Relaxed structures from a DFT study of InMe3 adsorbed on bare cubic TaN(100), distorted

They can include metastable forms and reference structures, such as a clean host or a free molecule. Learned potentials proposed many of the starting structures, and made any amorphous part.

A slab (C3H9InN48Ta48), relaxed in r2SCAN+rVV10 with the first 32 atoms held:
109
Lattice="12.4087 0 0 0 12.4087 0 0 0 26" pbc="T T F"
N 0 0 5
N 3.102 0 5
N 6.204 0 5
N 9.306 0 5
Ta 1.551 1.551 5
Ta 4.653 1.551 5
Ta 7.755 1.551 5
Ta 10.858 1.551 5
N 0 3.102 5
N 3.102 3.102 5
N 6.204 3.102 5
N 9.306 3.102 5
Ta 1.551 4.653 5
Ta 4.653 4.653 5
Ta 7.755 4.653 5
Ta 10.858 4.653 5
N 0 6.204 5
N 3.102 6.204 5
N 6.204 6.204 5
N 9.306 6.204 5
Ta 1.551 7.755 5
Ta 4.653 7.755 5
Ta 7.755 7.755 5
Ta 10.858 7.755 5
N 0 9.306 5
N 3.102 9.306 5
N 6.204 9.306 5
N 9.306 9.306 5
Ta 1.551 10.858 5
Ta 4.653 10.858 5
Ta 7.755 10.858 5
Ta 10.858 10.858 5
Ta 2.948 0 7.105
N 4.637 1.38 7.138
N 10.786 1.376 7.1
N 1.559 1.72 7.148
N 7.807 1.742 7.101
Ta 3.247 3.105 7.115
N 1.556 4.478 7.124
N 7.802 4.483 7.101
N 4.647 4.826 7.141
N 10.867 4.863 7.083
Ta 2.965 6.204 7.123
N 10.867 7.545 7.083
N 4.647 7.582 7.14
N 1.557 7.931 7.124
N 7.802 7.925 7.101
Ta 3.247 9.303 7.115
N 1.558 10.688 7.148
N 7.807 10.665 7.101
N 4.637 11.028 7.137
N 10.787 11.032 7.1
Ta 0.078 0 7.219
Ta 6.343 0 7.183
Ta 9.075 0 7.155
Ta 6.117 3.099 7.221
Ta 9.518 3.139 7.168
Ta 12.255 3.104 7.222
Ta 6.373 6.204 7.178
Ta 9.123 6.204 7.172
Ta 6.117 9.309 7.221
Ta 9.518 9.269 7.168
Ta 12.254 9.304 7.221
Ta 0.125 6.204 7.288
Ta 1.427 1.427 9.245
Ta 10.981 1.45 9.218
Ta 7.632 1.633 9.223
Ta 4.774 1.663 9.241
Ta 4.773 4.535 9.237
Ta 7.582 4.52 9.222
Ta 1.489 4.754 9.221
Ta 1.489 7.654 9.221
Ta 4.773 7.873 9.236
Ta 7.582 7.887 9.222
Ta 4.773 10.746 9.24
Ta 7.632 10.775 9.223
Ta 1.428 10.981 9.245
Ta 10.981 10.958 9.218
N 3.099 0 9.346
Ta 10.956 4.591 9.259
Ta 10.957 7.816 9.261
N 9.268 -0.001 9.35
N 3.113 3.092 9.358
N 9.321 3.068 9.379
N 3.128 6.204 9.373
N 9.253 6.204 9.358
N 3.113 9.316 9.359
N 9.321 9.339 9.38
N 6.167 0 9.538
N 0.084 3.069 9.53
N 6.179 6.204 9.495
N 0.083 9.339 9.529
N 12.373 6.203 9.655
N 12.393 -0.001 9.955
N 6.198 3.082 9.963
N 6.199 9.326 9.962
H 11.526 3.865 11.338
H 11.522 8.549 11.337
In 9.502 6.203 11.614
C 10.735 4.367 11.914
C 10.75 8.028 11.92
H 10.043 3.584 12.227
H 10.06 8.801 12.264
H 7.003 5.328 12.398
H 7.016 7.099 12.411
C 7.595 6.208 12.655
H 11.294 4.724 12.788
H 11.329 7.654 12.772
H 7.794 6.199 13.728

A slab (C3H9InN48Ta48), relaxed in r2SCAN+rVV10 with the first 32 atoms held:
109
Lattice="12.4087 0 0 0 12.4087 0 0 0 26" pbc="T T F"
N 0 0 5
N 3.102 0 5
N 6.204 0 5
N 9.306 0 5
Ta 1.551 1.551 5
Ta 4.653 1.551 5
Ta 7.755 1.551 5
Ta 10.858 1.551 5
N 0 3.102 5
N 3.102 3.102 5
N 6.204 3.102 5
N 9.306 3.102 5
Ta 1.551 4.653 5
Ta 4.653 4.653 5
Ta 7.755 4.653 5
Ta 10.858 4.653 5
N 0 6.204 5
N 3.102 6.204 5
N 6.204 6.204 5
N 9.306 6.204 5
Ta 1.551 7.755 5
Ta 4.653 7.755 5
Ta 7.755 7.755 5
Ta 10.858 7.755 5
N 0 9.306 5
N 3.102 9.306 5
N 6.204 9.306 5
N 9.306 9.306 5
Ta 1.551 10.858 5
Ta 4.653 10.858 5
Ta 7.755 10.858 5
Ta 10.858 10.858 5
Ta 9.152 0 7.105
N 4.582 1.376 7.1
N 10.842 1.381 7.137
N 1.602 1.743 7.101
N 7.763 1.72 7.148
Ta 9.451 3.106 7.115
N 1.597 4.484 7.101
N 7.76 4.477 7.124
N 10.852 4.826 7.14
N 4.664 4.863 7.083
Ta 9.169 6.202 7.123
N 4.663 7.545 7.084
N 10.85 7.583 7.14
N 1.599 7.926 7.101
N 7.763 7.931 7.125
Ta 9.452 9.305 7.114
N 1.603 10.666 7.101
N 7.763 10.688 7.148
N 4.582 11.032 7.1
N 10.842 11.03 7.138
Ta 0.139 0 7.183
Ta 2.871 0 7.155
Ta 6.282 0 7.219
Ta 3.313 3.14 7.169
Ta 6.05 3.104 7.222
Ta 12.322 3.1 7.221
Ta 0.169 6.205 7.179
Ta 2.919 6.204 7.172
Ta 3.314 9.269 7.169
Ta 6.05 9.304 7.221
Ta 12.322 9.31 7.22
Ta 6.33 6.204 7.288
Ta 7.631 1.428 9.245
Ta 4.777 1.45 9.219
Ta 1.427 1.634 9.223
Ta 10.977 1.663 9.24
Ta 1.377 4.521 9.222
Ta 10.977 4.535 9.237
Ta 7.693 4.754 9.221
Ta 7.693 7.653 9.221
Ta 1.377 7.888 9.222
Ta 10.977 7.874 9.236
Ta 10.979 10.746 9.241
Ta 1.428 10.775 9.223
Ta 4.778 10.959 9.218
Ta 7.633 10.982 9.245
N 9.303 0.001 9.346
Ta 4.75 4.59 9.259
Ta 4.753 7.817 9.261
N 3.063 0 9.35
N 3.116 3.068 9.38
N 9.317 3.092 9.359
N 3.047 6.205 9.358
N 9.331 6.204 9.372
N 3.117 9.34 9.38
N 9.318 9.317 9.358
N 12.371 0 9.539
N 6.286 3.07 9.532
N 12.383 6.205 9.495
N 6.289 9.34 9.528
N 6.167 6.202 9.654
N 6.189 0 9.956
N 12.403 3.083 9.963
N 12.403 9.327 9.964
H 5.304 3.862 11.344
H 5.335 8.548 11.332
In 3.296 6.211 11.613
C 4.518 4.37 11.922
C 4.555 8.032 11.911
H 3.821 3.592 12.236
H 3.869 8.81 12.252
H 0.775 5.397 12.401
H 0.835 7.168 12.411
C 1.391 6.261 12.655
H 5.081 4.726 12.793
H 5.129 7.655 12.765
H 1.592 6.25 13.728

A slab (C3H9InN48Ta48), relaxed in r2SCAN+rVV10 with the first 32 atoms held:
109
Lattice="12.4087 0 0 0 12.4087 0 0 0 26" pbc="T T F"
N 0 0 5
N 3.102 0 5
N 6.204 0 5
N 9.306 0 5
Ta 1.551 1.551 5
Ta 4.653 1.551 5
Ta 7.755 1.551 5
Ta 10.858 1.551 5
N 0 3.102 5
N 3.102 3.102 5
N 6.204 3.102 5
N 9.306 3.102 5
Ta 1.551 4.653 5
Ta 4.653 4.653 5
Ta 7.755 4.653 5
Ta 10.858 4.653 5
N 0 6.204 5
N 3.102 6.204 5
N 6.204 6.204 5
N 9.306 6.204 5
Ta 1.551 7.755 5
Ta 4.653 7.755 5
Ta 7.755 7.755 5
Ta 10.858 7.755 5
N 0 9.306 5
N 3.102 9.306 5
N 6.204 9.306 5
N 9.306 9.306 5
Ta 1.551 10.858 5
Ta 4.653 10.858 5
Ta 7.755 10.858 5
Ta 10.858 10.858 5
Ta 9.172 0.015 7.114
N 4.614 1.365 7.105
N 10.866 1.377 7.146
N 1.591 1.739 7.099
N 7.756 1.726 7.147
Ta 9.452 3.084 7.11
N 1.6 4.464 7.105
N 7.777 4.486 7.126
N 4.59 4.84 7.098
N 10.834 4.822 7.145
Ta 9.159 6.218 7.115
N 4.607 7.574 7.109
N 10.849 7.586 7.144
N 1.59 7.947 7.093
N 7.757 7.935 7.144
Ta 9.449 9.31 7.111
N 1.598 10.672 7.099
N 7.77 10.699 7.144
N 4.606 11.043 7.1
N 10.85 11.03 7.145
Ta 2.889 0.003 7.159
Ta 6.294 0.006 7.237
Ta 3.317 3.092 7.161
Ta 6.054 3.11 7.198
Ta 12.321 3.104 7.232
Ta 0.145 6.2 7.194
Ta 2.887 6.21 7.17
Ta 6.258 6.223 7.231
Ta 3.328 9.301 7.165
Ta 6.047 9.302 7.205
Ta 12.32 9.308 7.231
Ta 0.154 12.407 7.199
Ta 7.631 1.437 9.247
Ta 4.776 1.475 9.225
Ta 1.435 1.617 9.218
Ta 10.981 1.665 9.241
Ta 10.982 4.54 9.24
Ta 1.425 4.578 9.221
Ta 4.782 4.746 9.23
Ta 7.649 4.758 9.223
Ta 7.629 7.639 9.236
Ta 1.417 7.826 9.213
Ta 10.974 7.87 9.241
Ta 10.98 10.746 9.24
Ta 1.425 10.786 9.219
Ta 4.775 10.958 9.219
Ta 7.63 10.975 9.242
N 3.135 3.111 9.342
N 9.313 3.103 9.344
N 9.304 6.207 9.35
N 3.115 9.316 9.306
N 9.312 9.308 9.343
N 3.066 0.002 9.371
N 9.301 0.002 9.353
N 3.05 6.195 9.35
Ta 4.769 7.664 9.379
N 6.245 3.101 9.541
N 12.367 6.202 9.547
N 6.251 9.324 9.53
N 12.372 0.002 9.554
N 6.187 0.005 9.928
N 0.028 3.098 9.902
N 0.024 9.307 9.903
N 6.295 6.149 10.068
H 4.356 9.115 11.58
H 3.839 4.38 11.669
H 3.159 7.805 11.669
C 4.222 8.046 11.771
In 5.802 6.303 12.213
C 4.558 4.536 12.484
H 5.172 3.639 12.571
H 7.593 8.235 12.85
H 4.386 8.008 12.862
H 8.291 6.667 13.295
C 7.384 7.271 13.317
H 3.96 4.641 13.392
H 7.101 7.441 14.356

A slab (C3H9InN48Ta48), relaxed in r2SCAN+rVV10 with the first 32 atoms held:
109
Lattice="12.4087 0 0 0 12.4087 0 0 0 26" pbc="T T F"
N 0 0 5
N 3.102 0 5
N 6.204 0 5
N 9.306 0 5
Ta 1.551 1.551 5
Ta 4.653 1.551 5
Ta 7.755 1.551 5
Ta 10.858 1.551 5
N 0 3.102 5
N 3.102 3.102 5
N 6.204 3.102 5
N 9.306 3.102 5
Ta 1.551 4.653 5
Ta 4.653 4.653 5
Ta 7.755 4.653 5
Ta 10.858 4.653 5
N 0 6.204 5
N 3.102 6.204 5
N 6.204 6.204 5
N 9.306 6.204 5
Ta 1.551 7.755 5
Ta 4.653 7.755 5
Ta 7.755 7.755 5
Ta 10.858 7.755 5
N 0 9.306 5
N 3.102 9.306 5
N 6.204 9.306 5
N 9.306 9.306 5
Ta 1.551 10.858 5
Ta 4.653 10.858 5
Ta 7.755 10.858 5
Ta 10.858 10.858 5
N 4.606 1.367 7.103
N 10.854 1.377 7.145
N 1.595 1.739 7.098
N 7.763 1.716 7.145
Ta 9.45 3.094 7.111
N 1.593 4.464 7.097
N 7.765 4.477 7.13
N 4.606 4.841 7.105
N 10.842 4.823 7.144
Ta 9.157 6.202 7.116
N 4.604 7.565 7.103
N 10.839 7.587 7.144
N 1.594 7.944 7.098
N 7.768 7.929 7.128
Ta 9.45 9.319 7.111
N 1.594 10.669 7.098
N 7.759 10.688 7.146
N 4.607 11.04 7.103
N 10.858 11.031 7.145
Ta 9.168 12.405 7.112
Ta 0.151 0 7.199
Ta 2.887 -0.001 7.159
Ta 3.324 3.105 7.161
Ta 6.048 3.109 7.207
Ta 12.319 3.101 7.229
Ta 0.145 6.205 7.196
Ta 2.891 6.203 7.179
Ta 6.262 6.202 7.233
Ta 3.323 9.303 7.161
Ta 6.048 9.297 7.206
Ta 12.32 9.307 7.23
Ta 6.291 12.407 7.234
Ta 7.629 1.433 9.245
Ta 4.78 1.452 9.223
Ta 1.424 1.614 9.217
Ta 10.976 1.662 9.239
Ta 10.974 4.54 9.239
Ta 1.414 4.588 9.216
Ta 7.644 4.762 9.227
Ta 7.648 7.647 9.226
Ta 1.415 7.821 9.216
Ta 10.975 7.868 9.238
Ta 10.976 10.746 9.239
Ta 1.426 10.795 9.217
Ta 4.779 10.953 9.223
Ta 7.629 10.974 9.246
N 3.113 3.091 9.307
N 9.31 3.099 9.344
Ta 4.775 4.743 9.313
Ta 4.775 7.665 9.296
N 3.116 9.314 9.311
N 9.31 9.308 9.344
N 3.064 -0.001 9.371
N 9.299 -0.001 9.353
N 3.045 6.204 9.366
N 9.306 6.204 9.351
N 6.25 3.091 9.531
N 6.249 9.315 9.532
N 12.366 -0.001 9.559
N 12.361 6.205 9.552
N 6.192 -0.001 9.944
N 0.025 3.099 9.894
N 0.026 9.309 9.894
N 6.319 6.212 10.047
H 3.828 3.822 11.221
H 3.835 8.53 11.241
C 4.438 4.318 11.988
C 4.429 8.075 12.045
In 5.64 6.207 12.155
H 5.094 3.542 12.391
H 5.07 8.871 12.43
H 3.687 4.567 12.748
H 3.667 7.846 12.799
H 7.763 5.226 13.567
H 7.801 6.997 13.631
C 7.154 6.122 13.694
H 6.698 6.096 14.684

A slab (C3H9InN48Ta48), relaxed in r2SCAN+rVV10 with the first 32 atoms held:
109
Lattice="12.4087 0 0 0 12.4087 0 0 0 26" pbc="T T F"
N 0 0 5
N 3.102 0 5
N 6.204 0 5
N 9.306 0 5
Ta 1.551 1.551 5
Ta 4.653 1.551 5
Ta 7.755 1.551 5
Ta 10.858 1.551 5
N 0 3.102 5
N 3.102 3.102 5
N 6.204 3.102 5
N 9.306 3.102 5
Ta 1.551 4.653 5
Ta 4.653 4.653 5
Ta 7.755 4.653 5
Ta 10.858 4.653 5
N 0 6.204 5
N 3.102 6.204 5
N 6.204 6.204 5
N 9.306 6.204 5
Ta 1.551 7.755 5
Ta 4.653 7.755 5
Ta 7.755 7.755 5
Ta 10.858 7.755 5
N 0 9.306 5
N 3.102 9.306 5
N 6.204 9.306 5
N 9.306 9.306 5
Ta 1.551 10.858 5
Ta 4.653 10.858 5
Ta 7.755 10.858 5
Ta 10.858 10.858 5
Ta 9.156 0.024 7.113
N 4.606 1.371 7.106
N 10.858 1.389 7.145
N 1.617 1.74 7.102
N 7.759 1.737 7.143
Ta 9.462 3.1 7.107
N 1.631 4.486 7.113
N 7.776 4.504 7.128
N 10.836 4.826 7.146
N 4.644 4.871 7.1
Ta 9.165 6.239 7.125
N 4.656 7.586 7.071
N 10.877 7.579 7.115
N 1.53 7.953 7.056
N 7.745 7.955 7.127
Ta 9.455 9.294 7.122
N 1.54 10.662 7.054
N 7.779 10.701 7.139
N 4.595 11.037 7.1
N 10.844 11.037 7.128
Ta 6.286 0.008 7.22
Ta 3.328 3.123 7.152
Ta 6.067 3.116 7.204
Ta 12.339 3.112 7.22
Ta 0.164 6.2 7.221
Ta 2.917 6.254 7.167
Ta 3.274 9.289 7.177
Ta 6.036 9.313 7.211
Ta 0.16 12.403 7.219
Ta 2.876 12.383 7.168
Ta 6.306 6.247 7.283
Ta 12.303 9.313 7.297
Ta 7.635 1.449 9.239
Ta 4.769 1.481 9.224
Ta 1.439 1.646 9.224
Ta 10.989 1.671 9.241
Ta 10.996 4.546 9.244
Ta 1.438 4.568 9.227
Ta 4.737 4.633 9.204
Ta 7.677 4.74 9.22
Ta 7.667 7.667 9.222
Ta 10.92 7.857 9.219
Ta 10.933 10.785 9.217
Ta 4.784 10.946 9.216
Ta 7.634 10.972 9.234
Ta 1.479 7.726 9.301
N 3.135 9.351 9.342
N 3.105 0.045 9.368
N 9.298 0.015 9.357
N 3.14 3.091 9.391
N 9.317 3.109 9.354
N 3.098 6.161 9.352
N 9.312 6.201 9.371
Ta 4.739 7.759 9.393
N 9.296 9.329 9.373
Ta 1.511 10.88 9.382
N 12.348 0.033 9.535
N 12.35 6.181 9.531
N 6.263 9.336 9.53
N 6.255 3.1 9.579
N 0.03 9.318 9.615
N 6.176 6.167 9.683
N 6.191 0.009 9.918
N 0.02 3.107 9.947
C 4.683 7.844 11.622
C 1.625 11.003 11.605
H 4.167 6.965 12.045
H 4.228 8.761 12.028
H 2.553 10.566 12.008
H 1.632 12.043 11.956
H 5.689 7.813 12.058
In 1.75 7.965 12.105
H 0.769 10.532 12.115
C 1.897 8.248 14.245
H 2.643 9.016 14.454
H 2.198 7.319 14.731
H 0.937 8.567 14.653

The free adsorbate (C3H9In), relaxed in r2SCAN+rVV10:
13
C3H9In
In -0.017 -0.002 0.002
C -2.156 0.01 0.352
H -2.342 0.005 1.428
H -2.633 -0.873 -0.073
H -2.622 0.905 -0.062
C 1.077 1.864 -0.178
H 0.482 2.714 0.153
H 1.351 2.023 -1.223
H 2 1.827 0.4
C 1.063 -1.876 -0.172
H 1.894 -1.899 0.535
H 0.419 -2.734 0.013
H 1.484 -1.966 -1.174

A slab (C3H9InN48Ta48), relaxed in rev-vdW-DF2 with the first 32 atoms held:
109
Lattice="12.4534 0 0 0 12.4534 0 0 0 26.0936" pbc="T T F"
N 0 0 5.018
N 3.113 0 5.018
N 6.226 0 5.018
N 9.339 0 5.018
Ta 1.557 1.557 5.018
Ta 4.67 1.557 5.018
Ta 7.783 1.557 5.018
Ta 10.897 1.557 5.018
N 0 3.113 5.018
N 3.113 3.113 5.018
N 6.226 3.113 5.018
N 9.339 3.113 5.018
Ta 1.557 4.67 5.018
Ta 4.67 4.67 5.018
Ta 7.783 4.67 5.018
Ta 10.897 4.67 5.018
N 0 6.226 5.018
N 3.113 6.226 5.018
N 6.226 6.226 5.018
N 9.339 6.226 5.018
Ta 1.557 7.783 5.018
Ta 4.67 7.783 5.018
Ta 7.783 7.783 5.018
Ta 10.897 7.783 5.018
N 0 9.339 5.018
N 3.113 9.339 5.018
N 6.226 9.339 5.018
N 9.339 9.339 5.018
Ta 1.557 10.897 5.018
Ta 4.67 10.897 5.018
Ta 7.783 10.897 5.018
Ta 10.897 10.897 5.018
N 10.851 1.381 7.142
N 7.815 1.738 7.141
N 7.814 4.501 7.136
N 10.889 4.864 7.124
N 10.89 7.589 7.124
N 7.814 7.952 7.136
N 7.815 10.715 7.141
N 10.851 11.072 7.142
Ta 2.979 0 7.151
Ta 6.358 0 7.221
Ta 9.136 0 7.18
N 4.661 1.394 7.164
N 1.558 1.718 7.171
Ta 3.243 3.114 7.163
Ta 6.13 3.113 7.247
Ta 9.527 3.133 7.196
Ta 12.306 3.12 7.248
N 1.555 4.502 7.153
N 4.66 4.838 7.163
Ta 2.977 6.227 7.168
Ta 6.373 6.227 7.211
Ta 9.161 6.227 7.194
N 4.66 7.616 7.162
N 1.555 7.951 7.152
Ta 3.243 9.339 7.163
Ta 6.13 9.341 7.247
Ta 9.526 9.32 7.196
Ta 12.306 9.333 7.248
N 1.558 10.735 7.171
N 4.661 11.059 7.164
Ta 0.092 0 7.251
Ta 0.106 6.227 7.293
Ta 1.462 1.459 9.278
Ta 10.989 1.495 9.257
Ta 4.764 1.644 9.279
Ta 7.683 1.611 9.265
Ta 4.762 4.573 9.273
Ta 7.63 4.56 9.259
Ta 10.992 4.617 9.312
Ta 1.513 4.755 9.265
Ta 1.512 7.698 9.265
Ta 10.991 7.836 9.312
Ta 4.762 7.88 9.272
Ta 7.63 7.893 9.259
Ta 4.764 10.81 9.279
Ta 7.683 10.842 9.265
Ta 1.462 10.994 9.278
Ta 10.989 10.958 9.257
N 3.122 0 9.412
N 9.296 0 9.412
N 3.112 3.101 9.424
N 9.357 3.089 9.431
N 3.144 6.227 9.43
N 9.281 6.227 9.407
N 3.112 9.352 9.424
N 9.357 9.364 9.431
N 6.208 6.227 9.543
N 6.2 0 9.585
N 0.074 3.082 9.562
N 0.074 9.371 9.562
N 12.437 6.226 9.661
N 12.427 0 9.837
N 6.222 3.091 9.885
N 6.222 9.362 9.885
H 11.602 3.877 11.38
H 11.602 8.577 11.381
In 9.537 6.226 11.693
C 10.817 4.394 11.966
C 10.815 8.06 11.964
H 10.127 3.612 12.31
H 10.123 8.842 12.307
H 7.082 5.343 12.604
H 7.097 7.131 12.621
H 11.396 4.782 12.822
C 7.683 6.23 12.844
H 11.392 7.672 12.822
H 7.943 6.218 13.912

A slab (C3H9InN48Ta48), relaxed in vdW-DF2 with the first 32 atoms held:
109
Lattice="12.7711 0 0 0 12.7711 0 0 0 26.7592" pbc="T T F"
N 0 0 5.146
N 3.193 0 5.146
N 6.385 0 5.146
N 9.578 0 5.146
Ta 1.596 1.596 5.146
Ta 4.789 1.596 5.146
Ta 7.981 1.596 5.146
Ta 11.175 1.596 5.146
N 0 3.193 5.146
N 3.193 3.193 5.146
N 6.385 3.193 5.146
N 9.578 3.193 5.146
Ta 1.596 4.789 5.146
Ta 4.789 4.789 5.146
Ta 7.981 4.789 5.146
Ta 11.175 4.789 5.146
N 0 6.385 5.146
N 3.193 6.385 5.146
N 6.385 6.385 5.146
N 9.578 6.385 5.146
Ta 1.596 7.981 5.146
Ta 4.789 7.981 5.146
Ta 7.981 7.981 5.146
Ta 11.175 7.981 5.146
N 0 9.578 5.146
N 3.193 9.578 5.146
N 6.385 9.578 5.146
N 9.578 9.578 5.146
Ta 1.596 11.175 5.146
Ta 4.789 11.175 5.146
Ta 7.981 11.175 5.146
Ta 11.175 11.175 5.146
Ta 3.129 0.153 7.337
N 11.115 1.425 7.322
N 8.035 1.774 7.32
Ta 3.251 3.038 7.337
N 1.637 4.619 7.344
N 8.038 4.605 7.322
N 11.114 5.016 7.323
Ta 3.047 6.427 7.316
N 11.134 7.794 7.323
N 8.024 8.151 7.313
Ta 3.327 9.546 7.317
N 8.05 10.959 7.318
N 11.108 11.356 7.325
N 4.906 1.445 7.372
N 1.475 1.746 7.381
Ta 9.813 3.213 7.378
Ta 12.58 3.223 7.416
N 4.719 4.867 7.352
Ta 6.548 6.362 7.402
Ta 9.341 6.379 7.391
N 4.789 7.789 7.38
N 1.589 8.185 7.375
Ta 9.823 9.571 7.384
Ta 12.605 9.594 7.42
N 1.653 11.102 7.356
N 4.75 11.344 7.363
Ta 6.572 12.746 7.404
Ta 9.337 12.761 7.375
Ta 0.047 0.014 7.509
Ta 6.331 3.179 7.507
Ta 0.071 6.41 7.478
Ta 6.307 9.573 7.472
Ta 11.309 1.504 9.542
Ta 7.835 1.678 9.544
Ta 4.915 4.621 9.537
Ta 7.795 4.625 9.541
Ta 1.463 4.945 9.536
Ta 11.337 4.894 9.524
Ta 7.795 8.104 9.518
Ta 4.937 11.027 9.546
Ta 7.835 11.05 9.533
Ta 1.462 11.35 9.545
Ta 11.331 11.331 9.54
N 3.171 0.014 9.608
Ta 1.45 1.478 9.572
Ta 4.916 1.716 9.567
N 3.206 3.183 9.608
N 9.583 3.196 9.587
N 3.148 6.389 9.595
Ta 1.462 7.84 9.556
Ta 11.324 7.927 9.58
Ta 4.922 8.127 9.551
N 3.241 9.591 9.594
N 9.579 9.569 9.576
N 9.561 12.767 9.596
N 9.547 6.39 9.658
N 0.035 3.207 9.795
N 6.322 6.359 9.752
N 0.074 9.622 9.762
N 6.355 12.756 9.801
N 12.754 0.024 10.296
N 6.384 3.163 10.292
N 0.038 6.376 10.271
N 6.384 9.582 10.295
H 11.848 8.709 11.803
H 11.529 4.297 12.173
In 9.633 6.509 12.202
C 11.007 8.355 12.405
H 10.348 9.205 12.583
H 9.921 3.738 12.69
C 10.634 4.56 12.743
H 7.271 8.007 12.718
H 6.87 6.271 12.762
C 7.61 7.021 13.037
H 11.483 8.051 13.344
H 10.955 4.702 13.779
H 7.74 7.026 14.122

A slab (C3H9InN48Ta48), relaxed in rev-vdW-DF2 with the first 32 atoms held:
109
Lattice="12.4534 0 0 0 12.4534 0 0 0 26.0936" pbc="T T F"
N 0 0 5.018
N 3.113 0 5.018
N 6.226 0 5.018
N 9.339 0 5.018
Ta 1.557 1.557 5.018
Ta 4.67 1.557 5.018
Ta 7.783 1.557 5.018
Ta 10.897 1.557 5.018
N 0 3.113 5.018
N 3.113 3.113 5.018
N 6.226 3.113 5.018
N 9.339 3.113 5.018
Ta 1.557 4.67 5.018
Ta 4.67 4.67 5.018
Ta 7.783 4.67 5.018
Ta 10.897 4.67 5.018
N 0 6.226 5.018
N 3.113 6.226 5.018
N 6.226 6.226 5.018
N 9.339 6.226 5.018
Ta 1.557 7.783 5.018
Ta 4.67 7.783 5.018
Ta 7.783 7.783 5.018
Ta 10.897 7.783 5.018
N 0 9.339 5.018
N 3.113 9.339 5.018
N 6.226 9.339 5.018
N 9.339 9.339 5.018
Ta 1.557 10.897 5.018
Ta 4.67 10.897 5.018
Ta 7.783 10.897 5.018
Ta 10.897 10.897 5.018
N 1.588 1.738 7.148
N 4.665 4.86 7.148
N 4.665 7.629 7.099
N 10.9 7.611 7.147
N 1.549 7.963 7.091
N 1.546 10.726 7.09
N 4.649 11.075 7.146
Ta 9.195 0.008 7.161
N 4.651 1.377 7.157
N 10.893 1.397 7.165
N 7.796 1.731 7.158
Ta 3.295 3.118 7.176
Ta 6.103 3.119 7.242
Ta 9.492 3.121 7.154
N 1.597 4.502 7.156
N 7.791 4.516 7.153
N 10.884 4.846 7.168
Ta 9.192 6.242 7.171
Ta 2.951 6.258 7.19
N 7.788 7.974 7.152
Ta 3.263 9.336 7.197
Ta 9.494 9.344 7.17
N 7.796 10.733 7.161
N 10.897 11.078 7.153
Ta 2.924 12.438 7.189
Ta 6.338 0.003 7.253
Ta 12.354 3.126 7.255
Ta 0.146 6.232 7.262
Ta 6.328 6.265 7.278
Ta 6.079 9.334 7.26
Ta 12.351 9.346 7.285
Ta 0.152 12.446 7.258
Ta 7.7 1.506 9.264
Ta 1.478 1.591 9.259
Ta 4.75 1.564 9.265
Ta 10.991 1.633 9.269
Ta 1.482 4.65 9.27
Ta 4.746 4.618 9.26
Ta 10.986 4.598 9.274
Ta 7.714 4.709 9.261
Ta 1.492 7.748 9.347
Ta 7.726 7.725 9.258
Ta 10.937 7.852 9.262
Ta 10.945 10.85 9.257
Ta 4.763 10.903 9.252
Ta 7.704 10.958 9.263
N 3.123 0.036 9.419
N 9.336 0.015 9.429
N 9.342 3.113 9.433
N 3.121 6.194 9.402
N 9.34 6.216 9.435
Ta 4.737 7.804 9.44
N 3.131 9.366 9.402
N 9.332 9.353 9.446
Ta 1.522 10.93 9.428
N 3.138 3.108 9.458
N 12.401 0.027 9.583
N 6.208 6.2 9.643
N 12.39 6.204 9.58
N 0.011 9.353 9.596
N 6.29 9.359 9.601
N 6.199 0.006 9.733
N 6.268 3.108 9.664
N 0.03 3.121 9.783
C 4.698 7.843 11.673
C 1.606 11.028 11.658
H 1.641 12.067 12.032
H 4.179 6.945 12.07
H 5.712 7.811 12.109
H 4.223 8.752 12.092
H 2.515 10.538 12.062
H 0.716 10.569 12.133
In 1.63 7.858 12.172
C 1.671 8.008 14.349
H 2.471 8.7 14.644
H 0.708 8.389 14.716
H 1.863 7.02 14.789
